Relaxed structures from a DFT study of these cases:
- a 2-atom Mo cluster on bare rutile TiO2(110)
- a single Mo adatom on bare rutile TiO2(110)
- a 3-atom Mo cluster on bare rutile TiO2(110)
- a 4-atom Mo cluster on bare rutile TiO2(110)
- a 5-atom Mo cluster on bare rutile TiO2(110)
- a 6-atom Mo cluster on bare rutile TiO2(110)

They can include metastable forms and reference structures, such as a clean host or a free molecule. Learned potentials proposed many of the starting structures, and made any amorphous part.

A slab (H12MoO78Ti36, net moment 4 μB), relaxed in r2SCAN+rVV10 with the first 54 atoms held:
127
Lattice="10.9719 0 0 3.3121 10.4601 0 0 0 28.6" pbc="T T F"
H 0.693 0.504 2
H 3.074 2.247 2
H 5.455 3.991 2
H 7.836 5.734 2
H 10.216 7.477 2
H 12.597 9.221 2
H 6.2 1.511 2.433
O 2.484 1.582 2.391
O 4.865 3.325 2.391
H 8.581 3.255 2.433
H 10.962 4.998 2.433
O 7.245 5.068 2.391
H 2.371 6.741 2.433
O 9.626 6.812 2.391
H 4.751 8.485 2.433
O 12.007 8.555 2.391
H 7.132 10.228 2.433
O 3.415 10.298 2.391
O 6.676 0.872 3.001
O 9.057 2.615 3.001
O 11.438 4.358 3.001
O 2.846 6.102 3.001
O 5.227 7.845 3.001
O 7.608 9.588 3.001
Ti 0 0 4.27
Ti 5.486 0 4.27
O 9.032 0.152 4.27
O 4.321 1.591 4.27
Ti 2.381 1.743 4.27
Ti 7.867 1.743 4.27
O 11.413 1.895 4.27
O 6.701 3.335 4.27
Ti 4.761 3.487 4.27
Ti 10.247 3.487 4.27
O 2.821 3.639 4.27
O 9.082 5.078 4.27
Ti 1.656 5.23 4.27
Ti 7.142 5.23 4.27
O 5.202 5.382 4.27
O 11.463 6.822 4.27
Ti 4.037 6.973 4.27
Ti 9.523 6.973 4.27
O 7.583 7.125 4.27
O 2.871 8.565 4.27
Ti 6.417 8.717 4.27
Ti 11.903 8.717 4.27
O 9.964 8.869 4.27
O 5.252 10.308 4.27
O 6.676 0.872 5.538
O 9.057 2.615 5.538
O 11.438 4.358 5.538
O 2.846 6.102 5.538
O 5.227 7.845 5.538
O 7.608 9.588 5.538
O 2.396 1.717 6.266
O 4.799 3.484 6.266
O 7.165 5.219 6.301
O 9.541 6.961 6.308
O 11.926 8.708 6.308
O 3.335 10.448 6.301
Ti 1.264 0.883 7.464
Ti 3.596 2.602 7.512
Ti 5.946 4.294 7.465
O 4.808 5.93 7.548
Ti 8.355 6.038 7.456
Ti 10.742 7.824 7.455
O 9.577 9.409 7.545
Ti 13.164 9.564 7.455
O 8.643 0.694 7.559
O 4.753 1.015 7.568
O 11.026 2.442 7.558
O 7.127 2.763 7.577
O 2.426 4.195 7.564
O 9.502 4.516 7.567
O 11.882 6.265 7.571
O 7.189 7.672 7.55
Ti 5.273 7.805 7.607
O 3.292 8.002 7.558
Ti 7.636 9.585 7.608
O 5.681 9.736 7.569
Ti 6.705 0.852 7.671
Ti 9.088 2.571 7.676
Ti 11.461 4.339 7.677
Ti 2.868 6.081 7.672
O 11.916 8.71 8.849
O 2.388 1.714 8.869
O 4.792 3.493 8.867
O 7.164 5.245 8.857
O 9.531 6.979 8.851
O 3.328 10.44 8.856
O 6.694 0.851 9.549
O 9.087 2.6 9.539
O 11.456 4.338 9.538
O 2.875 6.088 9.546
O 5.219 7.806 9.527
O 7.658 9.593 9.529
Ti 7.162 5.221 10.636
Ti 9.547 6.968 10.631
Ti 11.92 8.704 10.628
Ti 3.321 10.442 10.636
Ti 2.4 1.732 10.659
Ti 4.786 3.479 10.656
Ti 6.436 8.704 10.74
Ti 5.55 0.019 10.986
O 9.089 0.1 10.971
O 4.315 1.617 10.978
Ti 7.905 1.744 11.007
O 11.469 1.829 10.986
O 6.7 3.372 10.967
Ti 10.264 3.474 11.005
O 2.866 3.577 10.975
O 9.067 5.119 10.971
Ti 1.654 5.204 11.008
O 5.25 5.332 10.989
O 11.444 6.847 10.959
Ti 4.011 6.93 10.986
O 7.614 7.102 11.024
O 2.86 8.586 10.971
O 10.013 8.82 10.981
O 5.261 10.306 11.022
O 6.717 0.877 12.083
O 9.082 2.61 12.086
O 11.448 4.343 12.086
O 2.841 6.075 12.082
O 5.151 7.766 12.222
O 7.72 9.644 12.223
Mo 6.438 8.701 13.266

A slab (H12MoO78Ti36, net moment 3 μB), relaxed in r2SCAN+rVV10 with the first 54 atoms held:
127
Lattice="10.9719 0 0 3.3121 10.4601 0 0 0 28.6" pbc="T T F"
H 0.693 0.504 2
H 3.074 2.247 2
H 5.455 3.991 2
H 7.836 5.734 2
H 10.216 7.477 2
H 12.597 9.221 2
H 6.2 1.511 2.433
O 2.484 1.582 2.391
O 4.865 3.325 2.391
H 8.581 3.255 2.433
H 10.962 4.998 2.433
O 7.245 5.068 2.391
H 2.371 6.741 2.433
O 9.626 6.812 2.391
H 4.751 8.485 2.433
O 12.007 8.555 2.391
H 7.132 10.228 2.433
O 3.415 10.298 2.391
O 6.676 0.872 3.001
O 9.057 2.615 3.001
O 11.438 4.358 3.001
O 2.846 6.102 3.001
O 5.227 7.845 3.001
O 7.608 9.588 3.001
Ti 0 0 4.27
Ti 5.486 0 4.27
O 9.032 0.152 4.27
O 4.321 1.591 4.27
Ti 2.381 1.743 4.27
Ti 7.867 1.743 4.27
O 11.413 1.895 4.27
O 6.701 3.335 4.27
Ti 4.761 3.487 4.27
Ti 10.247 3.487 4.27
O 2.821 3.639 4.27
O 9.082 5.078 4.27
Ti 1.656 5.23 4.27
Ti 7.142 5.23 4.27
O 5.202 5.382 4.27
O 11.463 6.822 4.27
Ti 4.037 6.973 4.27
Ti 9.523 6.973 4.27
O 7.583 7.125 4.27
O 2.871 8.565 4.27
Ti 6.417 8.717 4.27
Ti 11.903 8.717 4.27
O 9.964 8.869 4.27
O 5.252 10.308 4.27
O 6.676 0.872 5.538
O 9.057 2.615 5.538
O 11.438 4.358 5.538
O 2.846 6.102 5.538
O 5.227 7.845 5.538
O 7.608 9.588 5.538
O 2.402 1.73 6.309
O 4.781 3.474 6.309
O 7.162 5.219 6.309
O 9.543 6.962 6.309
O 11.924 8.704 6.31
O 3.333 10.447 6.309
Ti 1.203 0.873 7.467
Ti 3.585 2.611 7.469
Ti 5.969 4.347 7.465
O 4.813 5.924 7.547
Ti 8.349 6.093 7.47
Ti 10.733 7.834 7.464
O 9.574 9.411 7.547
Ti 13.106 9.591 7.469
O 8.644 0.691 7.559
O 4.738 1.031 7.561
O 11.025 2.433 7.555
O 7.117 2.775 7.573
O 2.435 4.179 7.56
O 9.498 4.521 7.569
O 11.881 6.263 7.573
O 7.192 7.668 7.552
Ti 5.229 7.835 7.6
O 3.29 8.004 7.561
Ti 7.626 9.582 7.602
O 5.671 9.746 7.566
Ti 6.689 0.863 7.665
Ti 9.07 2.611 7.669
Ti 11.45 4.35 7.67
Ti 2.86 6.092 7.664
O 2.398 1.727 8.857
O 4.775 3.481 8.854
O 7.152 5.236 8.859
O 9.527 6.975 8.859
O 11.917 8.711 8.856
O 3.334 10.447 8.858
O 6.69 0.853 9.548
O 9.08 2.604 9.539
O 11.451 4.339 9.538
O 2.871 6.09 9.549
O 5.219 7.81 9.53
O 7.654 9.592 9.529
Ti 2.401 1.736 10.644
Ti 4.779 3.476 10.64
Ti 7.155 5.216 10.644
Ti 9.544 6.966 10.643
Ti 11.92 8.705 10.64
Ti 3.324 10.445 10.644
Ti 6.434 8.704 10.737
Ti 5.549 0.022 10.987
O 9.089 0.101 10.973
O 4.311 1.619 10.978
Ti 7.905 1.747 11.004
O 11.47 1.83 10.988
O 6.694 3.371 10.965
Ti 10.265 3.475 11.002
O 2.863 3.577 10.973
O 9.06 5.12 10.981
Ti 1.654 5.203 11.005
O 5.246 5.329 10.985
O 11.441 6.848 10.965
Ti 4.009 6.928 10.986
O 7.609 7.1 11.022
O 2.859 8.591 10.978
O 10.012 8.819 10.985
O 5.261 10.309 11.015
O 6.715 0.879 12.082
O 9.08 2.61 12.085
O 11.446 4.342 12.085
O 2.84 6.074 12.083
O 5.15 7.765 12.226
O 7.718 9.646 12.226
Mo 6.436 8.703 13.265

A slab (H12MoO78Ti36, net moment 4.5 μB), relaxed in r2SCAN+rVV10 with the first 54 atoms held:
127
Lattice="10.9719 0 0 3.3121 10.4601 0 0 0 28.6" pbc="T T F"
H 0.693 0.504 2
H 3.074 2.247 2
H 5.455 3.991 2
H 7.836 5.734 2
H 10.216 7.477 2
H 12.597 9.221 2
H 6.2 1.511 2.433
O 2.484 1.582 2.391
O 4.865 3.325 2.391
H 8.581 3.255 2.433
H 10.962 4.998 2.433
O 7.245 5.068 2.391
H 2.371 6.741 2.433
O 9.626 6.812 2.391
H 4.751 8.485 2.433
O 12.007 8.555 2.391
H 7.132 10.228 2.433
O 3.415 10.298 2.391
O 6.676 0.872 3.001
O 9.057 2.615 3.001
O 11.438 4.358 3.001
O 2.846 6.102 3.001
O 5.227 7.845 3.001
O 7.608 9.588 3.001
Ti 0 0 4.27
Ti 5.486 0 4.27
O 9.032 0.152 4.27
O 4.321 1.591 4.27
Ti 2.381 1.743 4.27
Ti 7.867 1.743 4.27
O 11.413 1.895 4.27
O 6.701 3.335 4.27
Ti 4.761 3.487 4.27
Ti 10.247 3.487 4.27
O 2.821 3.639 4.27
O 9.082 5.078 4.27
Ti 1.656 5.23 4.27
Ti 7.142 5.23 4.27
O 5.202 5.382 4.27
O 11.463 6.822 4.27
Ti 4.037 6.973 4.27
Ti 9.523 6.973 4.27
O 7.583 7.125 4.27
O 2.871 8.565 4.27
Ti 6.417 8.717 4.27
Ti 11.903 8.717 4.27
O 9.964 8.869 4.27
O 5.252 10.308 4.27
O 6.676 0.872 5.538
O 9.057 2.615 5.538
O 11.438 4.358 5.538
O 2.846 6.102 5.538
O 5.227 7.845 5.538
O 7.608 9.588 5.538
O 2.397 1.734 6.311
O 4.779 3.479 6.312
O 7.161 5.218 6.312
O 9.544 6.957 6.312
O 11.926 8.702 6.312
O 3.331 10.448 6.312
O 8.633 0.692 7.548
Ti 1.199 0.874 7.472
Ti 6.704 0.871 7.518
Ti 3.588 2.607 7.47
Ti 5.963 4.361 7.472
Ti 8.358 6.08 7.472
O 7.197 7.676 7.547
Ti 10.731 7.836 7.47
O 9.571 9.414 7.542
Ti 7.608 9.569 7.516
Ti 13.121 9.568 7.472
O 4.741 1.028 7.558
O 11.014 2.435 7.569
O 7.115 2.766 7.562
O 2.43 4.183 7.564
O 9.495 4.509 7.583
O 4.817 5.932 7.568
O 11.882 6.258 7.578
O 3.298 8.006 7.582
O 5.679 9.749 7.561
Ti 9.069 2.602 7.668
Ti 11.455 4.35 7.655
Ti 2.858 6.089 7.656
Ti 5.244 7.836 7.665
O 2.394 1.736 8.855
O 4.776 3.48 8.855
O 7.155 5.225 8.859
O 9.533 6.972 8.856
O 11.914 8.715 8.856
O 3.325 10.454 8.859
O 6.705 0.862 9.534
O 7.617 9.565 9.533
O 9.046 2.575 9.578
O 11.453 4.339 9.559
O 2.869 6.089 9.559
O 5.278 7.851 9.577
Ti 2.39 1.726 10.643
Ti 4.785 3.48 10.643
Ti 7.16 5.217 10.648
Ti 9.531 6.96 10.643
Ti 11.924 8.712 10.643
Ti 3.329 10.447 10.648
Ti 8.806 10.457 10.571
O 4.337 1.579 10.941
O 9.067 0.105 11.008
Ti 7.959 1.785 11.022
O 11.46 1.849 10.985
O 6.692 3.347 10.996
Ti 10.303 3.503 11.008
O 2.88 3.569 11.012
O 9.078 5.104 10.976
Ti 1.671 5.217 11.004
O 5.242 5.33 10.985
Ti 4.012 6.931 11.009
O 11.438 6.865 11.002
O 7.627 7.084 11.008
O 2.857 8.584 10.977
Ti 6.356 8.645 11.019
O 9.98 8.857 10.964
O 5.253 10.328 10.996
O 9.083 2.611 12.117
O 11.46 4.352 12.101
O 2.854 6.085 12.101
O 5.231 7.826 12.117
O 6.687 0.847 12.187
O 7.639 9.578 12.185
Mo 8.901 10.328 13.391

A slab (H12MoO78Ti36, net moment 0.5 μB), relaxed in r2SCAN+rVV10 with the first 54 atoms held:
127
Lattice="10.9719 0 0 3.3121 10.4601 0 0 0 28.6" pbc="T T F"
H 0.693 0.504 2
H 3.074 2.247 2
H 5.455 3.991 2
H 7.836 5.734 2
H 10.216 7.477 2
H 12.597 9.221 2
H 6.2 1.511 2.433
O 2.484 1.582 2.391
O 4.865 3.325 2.391
H 8.581 3.255 2.433
H 10.962 4.998 2.433
O 7.245 5.068 2.391
H 2.371 6.741 2.433
O 9.626 6.812 2.391
H 4.751 8.485 2.433
O 12.007 8.555 2.391
H 7.132 10.228 2.433
O 3.415 10.298 2.391
O 6.676 0.872 3.001
O 9.057 2.615 3.001
O 11.438 4.358 3.001
O 2.846 6.102 3.001
O 5.227 7.845 3.001
O 7.608 9.588 3.001
Ti 0 0 4.27
Ti 5.486 0 4.27
O 9.032 0.152 4.27
O 4.321 1.591 4.27
Ti 2.381 1.743 4.27
Ti 7.867 1.743 4.27
O 11.413 1.895 4.27
O 6.701 3.335 4.27
Ti 4.761 3.487 4.27
Ti 10.247 3.487 4.27
O 2.821 3.639 4.27
O 9.082 5.078 4.27
Ti 1.656 5.23 4.27
Ti 7.142 5.23 4.27
O 5.202 5.382 4.27
O 11.463 6.822 4.27
Ti 4.037 6.973 4.27
Ti 9.523 6.973 4.27
O 7.583 7.125 4.27
O 2.871 8.565 4.27
Ti 6.417 8.717 4.27
Ti 11.903 8.717 4.27
O 9.964 8.869 4.27
O 5.252 10.308 4.27
O 6.676 0.872 5.538
O 9.057 2.615 5.538
O 11.438 4.358 5.538
O 2.846 6.102 5.538
O 5.227 7.845 5.538
O 7.608 9.588 5.538
O 2.397 1.721 6.317
O 4.777 3.481 6.31
O 7.154 5.246 6.317
O 9.521 6.978 6.318
O 11.916 8.709 6.308
O 3.342 10.449 6.313
Ti 1.199 0.862 7.493
O 4.748 1.039 7.534
Ti 3.58 2.615 7.469
Ti 5.972 4.347 7.473
O 4.799 5.927 7.536
Ti 8.352 6.099 7.488
Ti 5.195 7.817 7.503
Ti 10.74 7.838 7.48
O 3.28 7.996 7.53
O 9.574 9.426 7.537
Ti 7.652 9.616 7.503
Ti 13.103 9.589 7.473
O 8.637 0.702 7.564
Ti 6.703 0.875 7.641
O 11.02 2.441 7.565
Ti 9.075 2.614 7.647
O 7.119 2.776 7.569
O 2.428 4.186 7.567
Ti 11.442 4.347 7.643
O 9.496 4.522 7.57
Ti 2.844 6.084 7.641
O 11.879 6.26 7.568
O 5.678 9.736 7.619
O 7.176 7.691 7.657
O 2.403 1.73 8.866
O 4.779 3.478 8.86
O 7.146 5.22 8.861
O 9.542 6.976 8.86
O 11.923 8.715 8.852
O 3.328 10.438 8.859
O 5.092 7.762 9.508
O 7.733 9.699 9.506
O 6.684 0.871 9.581
O 9.083 2.61 9.557
O 11.441 4.342 9.552
O 2.852 6.104 9.579
Ti 6.497 8.616 10.242
Ti 2.409 1.824 10.656
Ti 4.791 3.474 10.654
Ti 7.14 5.222 10.654
Ti 9.545 6.992 10.655
Ti 11.944 8.721 10.661
Ti 14.206 10.428 10.663
O 7.564 7.163 10.913
Ti 5.658 0.089 11.015
O 9.055 0.139 11.02
O 4.305 1.61 11.033
Ti 7.939 1.804 11.009
O 11.504 1.8 11.035
O 6.707 3.385 10.989
Ti 10.267 3.47 11.004
O 2.85 3.606 10.965
O 9.04 5.152 11.024
Ti 12.542 5.21 10.996
O 5.232 5.364 11.019
Ti 3.903 6.846 11.018
O 11.412 6.833 10.993
O 9.966 8.841 11.02
O 2.886 8.57 11.065
O 5.343 10.211 11.071
O 6.736 0.924 12.129
O 9.095 2.631 12.113
O 11.435 4.328 12.107
O 2.794 6.043 12.127
O 5.083 7.734 12.478
O 7.768 9.723 12.482
Mo 6.056 9.227 12.621

A slab (H12MoO78Ti36, net moment 3 μB), relaxed in PBEsol with the first 54 atoms held:
127
Lattice="10.9719 0 0 3.3121 10.4601 0 0 0 28.6" pbc="T T F"
H 0.693 0.504 2
H 3.074 2.247 2
H 5.455 3.991 2
H 7.836 5.734 2
H 10.216 7.477 2
H 12.597 9.221 2
H 6.2 1.511 2.433
O 2.484 1.582 2.391
O 4.865 3.325 2.391
H 8.581 3.255 2.433
H 10.962 4.998 2.433
O 7.245 5.068 2.391
H 2.371 6.741 2.433
O 9.626 6.812 2.391
H 4.751 8.485 2.433
O 12.007 8.555 2.391
H 7.132 10.228 2.433
O 3.415 10.298 2.391
O 6.676 0.872 3.001
O 9.057 2.615 3.001
O 11.438 4.358 3.001
O 2.846 6.102 3.001
O 5.227 7.845 3.001
O 7.608 9.588 3.001
Ti 0 0 4.27
Ti 5.486 0 4.27
O 9.032 0.152 4.27
O 4.321 1.591 4.27
Ti 2.381 1.743 4.27
Ti 7.867 1.743 4.27
O 11.413 1.895 4.27
O 6.701 3.335 4.27
Ti 4.761 3.487 4.27
Ti 10.247 3.487 4.27
O 2.821 3.639 4.27
O 9.082 5.078 4.27
Ti 1.656 5.23 4.27
Ti 7.142 5.23 4.27
O 5.202 5.382 4.27
O 11.463 6.822 4.27
Ti 4.037 6.973 4.27
Ti 9.523 6.973 4.27
O 7.583 7.125 4.27
O 2.871 8.565 4.27
Ti 6.417 8.717 4.27
Ti 11.903 8.717 4.27
O 9.964 8.869 4.27
O 5.252 10.308 4.27
O 6.676 0.872 5.538
O 9.057 2.615 5.538
O 11.438 4.358 5.538
O 2.846 6.102 5.538
O 5.227 7.845 5.538
O 7.608 9.588 5.538
O 2.401 1.732 6.315
O 4.781 3.477 6.316
O 7.161 5.221 6.315
O 9.542 6.964 6.315
O 11.923 8.706 6.316
O 3.332 10.448 6.315
Ti 1.216 0.856 7.472
Ti 3.598 2.595 7.471
Ti 5.985 4.332 7.47
Ti 8.364 6.076 7.473
Ti 10.747 7.817 7.469
O 9.572 9.412 7.55
Ti 13.119 9.574 7.471
O 8.643 0.692 7.561
O 4.739 1.03 7.561
O 11.025 2.434 7.556
O 7.118 2.776 7.571
O 2.434 4.18 7.562
O 9.499 4.52 7.566
O 4.813 5.927 7.55
O 11.881 6.263 7.572
O 7.191 7.671 7.552
Ti 5.239 7.822 7.594
O 3.292 8.005 7.562
Ti 7.636 9.571 7.594
O 5.672 9.746 7.565
Ti 6.699 0.852 7.664
Ti 9.08 2.598 7.668
Ti 11.46 4.337 7.668
Ti 2.868 6.08 7.663
O 2.4 1.725 8.861
O 4.777 3.481 8.859
O 7.153 5.236 8.861
O 9.528 6.975 8.861
O 11.918 8.71 8.859
O 3.337 10.446 8.861
O 6.689 0.855 9.545
O 9.08 2.606 9.536
O 11.448 4.341 9.536
O 2.868 6.093 9.546
O 5.219 7.816 9.532
O 7.649 9.595 9.531
Ti 2.402 1.738 10.649
Ti 4.778 3.479 10.644
Ti 7.153 5.219 10.648
Ti 9.543 6.969 10.648
Ti 11.919 8.708 10.644
Ti 3.323 10.448 10.649
Ti 6.433 8.708 10.719
Ti 5.556 0.03 10.978
O 9.088 0.103 10.979
O 4.31 1.62 10.987
Ti 7.906 1.752 11.001
O 11.471 1.83 10.996
O 6.692 3.375 10.975
Ti 10.265 3.479 10.998
O 2.864 3.579 10.98
O 9.057 5.125 10.992
Ti 1.651 5.205 11.001
O 5.247 5.333 10.993
Ti 4.001 6.926 10.978
O 11.44 6.851 10.973
O 7.607 7.105 11.03
O 2.86 8.593 10.986
O 10.009 8.82 10.992
O 5.261 10.309 11.024
O 6.719 0.882 12.078
O 9.081 2.612 12.08
O 11.446 4.343 12.08
O 2.836 6.073 12.079
O 5.146 7.764 12.237
O 7.722 9.65 12.236
Mo 6.436 8.704 13.204

A slab (H12MoO78Ti36, net moment 3 μB), relaxed in rev-vdW-DF2 with the first 54 atoms held:
127
Lattice="10.9719 0 0 3.3121 10.4601 0 0 0 28.6" pbc="T T F"
H 0.693 0.504 2
H 3.074 2.247 2
H 5.455 3.991 2
H 7.836 5.734 2
H 10.216 7.477 2
H 12.597 9.221 2
H 6.2 1.511 2.433
O 2.484 1.582 2.391
O 4.865 3.325 2.391
H 8.581 3.255 2.433
H 10.962 4.998 2.433
O 7.245 5.068 2.391
H 2.371 6.741 2.433
O 9.626 6.812 2.391
H 4.751 8.485 2.433
O 12.007 8.555 2.391
H 7.132 10.228 2.433
O 3.415 10.298 2.391
O 6.676 0.872 3.001
O 9.057 2.615 3.001
O 11.438 4.358 3.001
O 2.846 6.102 3.001
O 5.227 7.845 3.001
O 7.608 9.588 3.001
Ti 0 0 4.27
Ti 5.486 0 4.27
O 9.032 0.152 4.27
O 4.321 1.591 4.27
Ti 2.381 1.743 4.27
Ti 7.867 1.743 4.27
O 11.413 1.895 4.27
O 6.701 3.335 4.27
Ti 4.761 3.487 4.27
Ti 10.247 3.487 4.27
O 2.821 3.639 4.27
O 9.082 5.078 4.27
Ti 1.656 5.23 4.27
Ti 7.142 5.23 4.27
O 5.202 5.382 4.27
O 11.463 6.822 4.27
Ti 4.037 6.973 4.27
Ti 9.523 6.973 4.27
O 7.583 7.125 4.27
O 2.871 8.565 4.27
Ti 6.417 8.717 4.27
Ti 11.903 8.717 4.27
O 9.964 8.869 4.27
O 5.252 10.308 4.27
O 6.676 0.872 5.538
O 9.057 2.615 5.538
O 11.438 4.358 5.538
O 2.846 6.102 5.538
O 5.227 7.845 5.538
O 7.608 9.588 5.538
O 2.404 1.728 6.324
O 4.784 3.47 6.325
O 7.166 5.213 6.324
O 9.547 6.956 6.324
O 11.928 8.7 6.325
O 3.335 10.444 6.324
Ti 1.198 0.879 7.494
Ti 3.579 2.62 7.491
Ti 5.968 4.355 7.491
Ti 8.347 6.1 7.494
Ti 10.729 7.84 7.49
Ti 13.101 9.597 7.491
O 8.645 0.69 7.582
O 4.74 1.027 7.582
O 11.026 2.433 7.577
O 7.119 2.773 7.596
O 2.436 4.178 7.582
O 9.5 4.518 7.589
O 4.815 5.923 7.569
O 11.883 6.261 7.597
O 7.194 7.667 7.571
Ti 5.228 7.839 7.618
O 3.293 8.002 7.584
O 9.575 9.408 7.569
Ti 7.624 9.589 7.618
O 5.673 9.743 7.584
Ti 6.688 0.868 7.702
Ti 9.067 2.615 7.708
Ti 11.446 4.354 7.708
Ti 2.856 6.096 7.702
O 2.4 1.724 8.893
O 4.775 3.48 8.892
O 7.15 5.239 8.893
O 9.525 6.978 8.893
O 11.918 8.71 8.891
O 3.338 10.445 8.894
O 6.691 0.847 9.59
O 9.086 2.598 9.583
O 11.455 4.332 9.583
O 2.875 6.088 9.591
O 5.226 7.807 9.572
O 7.655 9.584 9.572
Ti 2.406 1.73 10.69
Ti 4.781 3.472 10.685
Ti 7.156 5.214 10.69
Ti 9.546 6.964 10.69
Ti 11.923 8.702 10.685
Ti 3.328 10.441 10.69
Ti 6.438 8.7 10.768
Ti 5.562 0.024 11.036
O 9.09 0.099 11.03
O 4.315 1.611 11.03
O 11.472 1.827 11.047
O 6.698 3.366 11.019
O 2.866 3.576 11.03
O 9.064 5.115 11.039
O 5.249 5.329 11.044
O 11.446 6.843 11.019
Ti 4.003 6.917 11.036
O 2.866 8.585 11.03
O 10.011 8.816 11.045
Ti 7.911 1.745 11.066
Ti 10.268 3.472 11.062
Ti 1.654 5.197 11.067
O 7.61 7.101 11.082
O 5.266 10.301 11.07
O 6.722 0.878 12.151
O 9.084 2.608 12.157
O 11.447 4.339 12.157
O 2.837 6.069 12.152
O 5.143 7.754 12.31
O 7.732 9.649 12.31
Mo 6.439 8.7 13.283

A slab (H12Mo2O78Ti36, net moment 0.6 μB), relaxed in r2SCAN+rVV10 with the first 54 atoms held:
128
Lattice="10.9719 0 0 3.3121 10.4601 0 0 0 28.6" pbc="T T F"
H 0.693 0.504 2
H 3.074 2.247 2
H 5.455 3.991 2
H 7.836 5.734 2
H 10.216 7.477 2
H 12.597 9.221 2
H 6.2 1.511 2.433
O 2.484 1.582 2.391
O 4.865 3.325 2.391
H 8.581 3.255 2.433
H 10.962 4.998 2.433
O 7.245 5.068 2.391
H 2.371 6.741 2.433
O 9.626 6.812 2.391
H 4.751 8.485 2.433
O 12.007 8.555 2.391
H 7.132 10.228 2.433
O 3.415 10.298 2.391
O 6.676 0.872 3.001
O 9.057 2.615 3.001
O 11.438 4.358 3.001
O 2.846 6.102 3.001
O 5.227 7.845 3.001
O 7.608 9.588 3.001
Ti 0 0 4.27
Ti 5.486 0 4.27
O 9.032 0.152 4.27
O 4.321 1.591 4.27
Ti 2.381 1.743 4.27
Ti 7.867 1.743 4.27
O 11.413 1.895 4.27
O 6.701 3.335 4.27
Ti 4.761 3.487 4.27
Ti 10.247 3.487 4.27
O 2.821 3.639 4.27
O 9.082 5.078 4.27
Ti 1.656 5.23 4.27
Ti 7.142 5.23 4.27
O 5.202 5.382 4.27
O 11.463 6.822 4.27
Ti 4.037 6.973 4.27
Ti 9.523 6.973 4.27
O 7.583 7.125 4.27
O 2.871 8.565 4.27
Ti 6.417 8.717 4.27
Ti 11.903 8.717 4.27
O 9.964 8.869 4.27
O 5.252 10.308 4.27
O 6.676 0.872 5.538
O 9.057 2.615 5.538
O 11.438 4.358 5.538
O 2.846 6.102 5.538
O 5.227 7.845 5.538
O 7.608 9.588 5.538
O 2.408 1.727 6.298
O 4.795 3.479 6.292
O 7.162 5.204 6.298
O 9.54 6.951 6.295
O 11.931 8.703 6.301
O 3.335 10.442 6.306
Ti 3.624 2.652 7.429
Ti 10.717 7.806 7.429
O 8.646 0.69 7.532
Ti 1.234 0.855 7.455
O 11.023 2.439 7.537
Ti 8.297 6.066 7.495
O 9.573 9.416 7.537
Ti 13.11 9.579 7.467
Ti 6.674 0.851 7.553
O 4.758 1.022 7.577
Ti 9.097 2.605 7.556
O 7.136 2.751 7.587
O 2.425 4.187 7.56
Ti 6.006 4.362 7.586
O 9.507 4.495 7.581
O 4.796 5.937 7.555
Ti 2.864 6.092 7.632
O 11.88 6.249 7.569
O 7.191 7.687 7.558
Ti 5.244 7.828 7.639
O 3.295 8.001 7.563
O 5.68 9.745 7.577
Ti 11.453 4.346 7.72
Ti 7.628 9.573 7.716
O 2.371 1.723 8.85
O 4.754 3.469 8.815
O 7.148 5.261 8.814
O 9.56 6.991 8.832
O 11.922 8.712 8.856
O 3.327 10.452 8.858
O 6.724 0.768 9.529
O 9.155 2.541 9.53
O 2.842 6.107 9.54
O 5.236 7.855 9.544
O 11.464 4.324 9.582
O 7.637 9.572 9.584
Ti 7.975 1.606 10.631
Ti 2.351 1.691 10.624
Ti 9.586 6.982 10.613
Ti 11.921 8.689 10.638
Ti 3.351 10.451 10.645
O 6.726 3.278 10.684
Ti 4.668 3.389 10.662
O 5.192 5.29 10.831
Ti 7.236 5.283 10.795
O 4.256 1.551 10.928
O 2.809 3.546 10.948
O 9.182 5.154 10.923
Ti 3.994 7.024 10.871
O 7.723 7.146 10.934
O 9.087 0.096 11.024
O 11.413 1.82 11.039
Ti 1.689 5.215 11.04
O 11.511 6.857 11
O 2.872 8.587 11.031
Ti 6.46 8.677 11.028
O 10.056 8.857 11.036
O 5.225 10.279 11.008
Ti 10.259 3.507 11.059
Ti 8.816 10.448 11.069
O 6.634 1.087 12.076
O 8.848 2.763 12.074
O 11.463 4.342 12.125
O 2.992 6.002 12.081
O 5.35 7.591 12.084
O 7.629 9.57 12.125
Mo 6.806 3.227 12.647
Mo 5.587 5.221 12.778
